Relaxed crystal structures

ZrNiC2 (P4/nmm), relaxed in r2SCAN:
{"group": "P4/nmm", "origin": 2, "cell": {"a": 3.37, "c": 7.23}, "sites": [["Ni", "2a", 0.75, 0.25, 0], ["Zr", "2c", 0.25, 0.25, 0.6632], ["C", "2c", 0.25, 0.25, 0.1631], ["C", "2c", 0.25, 0.25, 0.3579]]}

Sc2NiC2 (Cmcm), relaxed in r2SCAN:
{"group": "Cmcm", "cell": {"a": 3.342, "b": 16.434, "c": 4.439}, "sites": [["Ni", "4c", 0, 0.0687, 0.25], ["Sc", "4c", 0, 0.4323, 0.25], ["Sc", "4c", 0, 0.7049, 0.25], ["C", "8f", 0, 0.1595, 0.5877]]}

Zr3NiC4 (Immm), relaxed in r2SCAN:
{"group": "Immm", "cell": {"a": 3.442, "b": 4.527, "c": 11.885}, "sites": [["Ni", "2a", 0, 0, 0], ["Zr", "2c", 0.5, 0.5, 0], ["Zr", "4j", 0.5, 0, 0.1871], ["C", "8l", 0, 0.3315, 0.1264]]}

La2Ni5C3 (P4/mbm), no spin, relaxed in r2SCAN:
{"group": "P4/mbm", "cell": {"a": 8.266, "c": 4.032}, "sites": [["La", "4g", 0.1627, 0.6627, 0], ["Ni", "2a", 0, 0, 0], ["Ni", "8j", 0.0749, 0.2127, 0.5], ["C", "2b", 0, 0, 0.5], ["C", "4h", 0.4419, 0.9419, 0.5]]}

Sc2NiC2 (P4/mbm), relaxed in r2SCAN:
{"group": "P4/mbm", "cell": {"a": 5.886, "c": 3.259}, "sites": [["Ni", "2a", 0, 0, 0], ["Sc", "4h", 0.1884, 0.6884, 0.5], ["C", "4g", 0.4116, 0.9116, 0]]}

Mo3NiC4 (Immm), relaxed in r2SCAN:
{"group": "Immm", "cell": {"a": 2.971, "b": 4.358, "c": 11.966}, "sites": [["Ni", "2a", 0, 0, 0], ["Mo", "2c", 0.5, 0.5, 0], ["Mo", "4j", 0.5, 0, 0.1888], ["C", "8l", 0, 0.3339, 0.1328]]}
